Relaxed crystal structures

Cd(OH)2 (Cm), relaxed in r2SCAN:
{"group": "Cm", "cell": {"a": 6.722, "b": 10.225, "c": 3.428, "beta": 122.08}, "sites": [["Cd", "4b", 0, 0.153, 0], ["O", "2a", 0.1118, 0, 0.6022], ["O", "2a", 0.688, 0, 0.6284], ["O", "4b", 0.3821, 0.2194, 0.3791], ["H", "2a", 0.2812, 0, 0.7779], ["H", "2a", 0.6749, 0, 0.3333], ["H", "4b", 0.4813, 0.141, 0.4764]]}

Na2S·5H2O (Cmcm), relaxed in r2SCAN:
{"group": "Cmcm", "cell": {"a": 6.407, "b": 12.472, "c": 8.61}, "sites": [["Na", "4a", 0, 0, 0], ["Na", "4c", 0, 0.4542, 0.25], ["S", "4c", 0, 0.687, 0.25], ["O", "16h", 0.2593, 0.8773, 0.0737], ["O", "4c", 0, 0.0912, 0.25], ["H", "16h", 0.1866, 0.8157, 0.1201], ["H", "16h", 0.3271, 0.8511, 0.9787], ["H", "8g", 0.1229, 0.1375, 0.25]]}

K2C2O4·H2O (C2/c), relaxed in r2SCAN:
{"group": "C2/c", "cell": {"a": 8.906, "b": 6.32, "c": 10.511, "beta": 109.71}, "sites": [["K", "8f", 0.1366, 0.8396, 0.1346], ["C", "8f", 0.2302, 0.3243, 0.0524], ["O", "8f", 0.1166, 0.2663, 0.0904], ["O", "8f", 0.3143, 0.4858, 0.0917], ["O", "4e", 0, 0.5112, 0.25], ["H", "8f", 0.0354, 0.417, 0.1911]]}

Ca2(O2)(OH)2 (R-3m), relaxed in r2SCAN:
{"group": "R-3m", "cell": {"a": 3.606, "c": 25.441}, "sites": [["Ca", "6c", 0, 0, 0.4049], ["O", "6c", 0, 0, 0.029], ["O", "6c", 0, 0, 0.2168], ["H", "6c", 0, 0, 0.179]]}

Ca2(O2)(OH)2 (C2/m), relaxed in r2SCAN:
{"group": "C2/m", "cell": {"a": 6.216, "b": 3.762, "c": 8.415, "beta": 109.62}, "sites": [["Ca", "4i", 0.3513, 0, 0.2018], ["O", "4i", 0.9513, 0, 0.0692], ["O", "4i", 0.7573, 0, 0.3396], ["H", "4i", 0.818, 0, 0.461]]}

Sr2(O2)(OH)2 (C2/m), relaxed in r2SCAN:
{"group": "C2/m", "cell": {"a": 6.666, "b": 4.03, "c": 8.755, "beta": 110.5}, "sites": [["Sr", "4i", 0.3565, 0, 0.2055], ["O", "4i", 0.9533, 0, 0.066], ["O", "4i", 0.7636, 0, 0.3443], ["H", "4i", 0.8219, 0, 0.4617]]}

SrCa(O2)(OH)2 (P2/m), relaxed in r2SCAN:
{"group": "P2/m", "cell": {"a": 6.474, "b": 3.877, "c": 8.537, "beta": 108.97}, "sites": [["Sr", "2m", 0.3491, 0, 0.2146], ["Ca", "2n", 0.8424, 0.5, 0.1929], ["O", "2m", 0.9457, 0, 0.065], ["O", "2n", 0.4542, 0.5, 0.069], ["O", "2m", 0.7639, 0, 0.3341], ["O", "2n", 0.2245, 0.5, 0.3471], ["H", "2m", 0.835, 0, 0.4523], ["H", "2n", 0.268, 0.5, 0.4661]]}

SrCa(O2)(OH)2 (P-1), relaxed in r2SCAN:
{"group": "P-1", "cell": {"a": 6.481, "b": 3.86, "c": 8.451, "alpha": 89.05, "beta": 108.52, "gamma": 91.19}, "sites": [["Sr", "2i", 0.3473, 0.011, 0.2159], ["Ca", "2i", 0.8402, 0.5002, 0.1939], ["O", "2i", 0.9449, -0.0001, 0.0653], ["O", "2i", 0.4547, 0.5342, 0.0681], ["O", "2i", 0.7599, -0.0086, 0.3377], ["O", "2i", 0.2192, 0.5089, 0.3499], ["H", "2i", 0.8319, 0.0449, 0.4534], ["H", "2i", 0.2583, 0.4418, 0.4659]]}

SrO2·8H2O (P2/c), relaxed in r2SCAN:
{"group": "P2/c", "cell": {"a": 6.236, "b": 6.236, "c": 11.29, "beta": 89.96}, "sites": [["Sr", "2e", 0, -0.0127, 0.25], ["O", "4g", 0.5093, 0.4903, 0.0655], ["O", "4g", 0.3347, 0.1181, 0.132], ["O", "4g", 0.8845, 0.3111, 0.1206], ["O", "4g", 0.6936, 0.8575, 0.1107], ["O", "4g", 0.1448, 0.6663, 0.1234], ["H", "4g", 0.3961, 0.2623, 0.1136], ["H", "4g", 0.4601, 0.0233, 0.1367], ["H", "4g", 0.7395, 0.3738, 0.1055], ["H", "4g", 0.9784, 0.4362, 0.1324], ["H", "4g", 0.6266, 0.7108, 0.1014], ["H", "4g", 0.7099, 0.8998, 0.0275], ["H", "4g", 0.2915, 0.6016, 0.1102], ["H", "4g", 0.1027, 0.6991, 0.0418]]}

Ca9(O2)(OH)16 (C2/m), relaxed in r2SCAN:
{"group": "C2/m", "cell": {"a": 18.133, "b": 11.085, "c": 4.877, "beta": 90.07}, "sites": [["Ca", "4g", 0, 0.1905, 0], ["Ca", "2b", 0, 0.5, 0], ["Ca", "4i", 0.1549, 0, -0.0401], ["Ca", "8j", 0.1716, 0.3382, 0.0056], ["O", "4i", 0.0278, 0, 0.1165], ["O", "8j", 0.0579, 0.3429, 0.2439], ["O", "8j", 0.2134, 0.1583, 0.2189], ["O", "4i", 0.7277, 0, 0.2509], ["O", "4i", 0.3861, 0, 0.2311], ["O", "8j", 0.3863, 0.3161, 0.2432], ["H", "8j", 0.0582, 0.3493, 0.4407], ["H", "8j", 0.213, 0.1589, 0.4164], ["H", "4i", 0.7285, 0, 0.4483], ["H", "4i", 0.3816, 0, 0.4277], ["H", "8j", 0.3942, 0.3138, 0.4382]]}

Ca9(O2)(OH)16 (C2/m), relaxed in r2SCAN:
{"group": "C2/m", "cell": {"a": 18.144, "b": 11.095, "c": 7.655, "beta": 141.24}, "sites": [["Ca", "4g", 0, 0.1917, 0], ["Ca", "2b", 0, 0.5, 0], ["Ca", "4i", 0.1441, 0, -0.0392], ["Ca", "8j", 0.1749, 0.3387, 0.0123], ["O", "4i", 0.0671, 0, 0.1263], ["O", "8j", 0.139, 0.3425, 0.2474], ["O", "8j", 0.2883, 0.1582, 0.2247], ["O", "4i", 0.8136, 0, 0.2607], ["O", "4i", 0.4627, 0, 0.2335], ["O", "8j", 0.4651, 0.317, 0.239], ["H", "8j", 0.203, 0.3432, 0.4479], ["H", "8j", 0.3618, 0.1549, 0.423], ["H", "4i", 0.8596, 0, 0.4521], ["H", "4i", 0.5299, 0, 0.4342], ["H", "8j", 0.5342, 0.3221, 0.4391]]}

Sr2Ca7(O2)(OH)16 (C2/m), relaxed in r2SCAN:
{"group": "C2/m", "cell": {"a": 18.447, "b": 11.281, "c": 7.707, "beta": 141.77}, "sites": [["Ca", "4g", 0, 0.1931, 0], ["Ca", "2b", 0, 0.5, 0], ["Sr", "4i", 0.1427, 0, -0.0398], ["Ca", "8j", 0.1765, 0.3404, 0.0202], ["O", "4i", 0.066, 0, 0.1356], ["O", "8j", 0.1383, 0.3426, 0.2479], ["O", "8j", 0.2939, 0.1652, 0.2305], ["O", "4i", 0.8145, 0, 0.2748], ["O", "4i", 0.4598, 0, 0.2258], ["O", "8j", 0.4673, 0.3065, 0.2387], ["H", "8j", 0.198, 0.3398, 0.4482], ["H", "8j", 0.3689, 0.1614, 0.4286], ["H", "4i", 0.8574, 0, 0.4641], ["H", "4i", 0.5269, 0, 0.4275], ["H", "8j", 0.5358, 0.3122, 0.4398]]}

SrCa(O2)(OH)2 (P21/m), relaxed in r2SCAN:
{"group": "P2_1/m", "cell": {"a": 6.459, "b": 3.888, "c": 8.67, "beta": 111.17}, "sites": [["Sr", "2e", 0.1107, 0.25, 0.21], ["Ca", "2e", 0.3952, 0.25, 0.8038], ["O", "2e", 0.6943, 0.25, 0.068], ["O", "2e", 0.7867, 0.25, 0.9337], ["O", "2e", 0.5313, 0.25, 0.3337], ["O", "2e", -0.0004, 0.25, 0.653], ["H", "2e", 0.6041, 0.25, 0.4521], ["H", "2e", 0.9518, 0.25, 0.5341]]}

SrCa(O2)(OH)2 (C2/m), relaxed in r2SCAN:
{"group": "C2/m", "cell": {"a": 6.439, "b": 3.894, "c": 16.181, "beta": 88.4}, "sites": [["Sr", "2a", 0, 0, 0], ["Sr", "2d", 0, 0.5, 0.5], ["Ca", "4i", 0.5116, 0, 0.2029], ["O", "4i", 0.1772, 0, 0.1406], ["O", "4i", 0.34, 0, 0.0736], ["O", "4i", 0.8509, 0, 0.2669], ["O", "4i", 0.1651, 0, 0.4245], ["H", "4i", 0.855, 0, 0.3264], ["H", "4i", 0.1749, 0, 0.365]]}
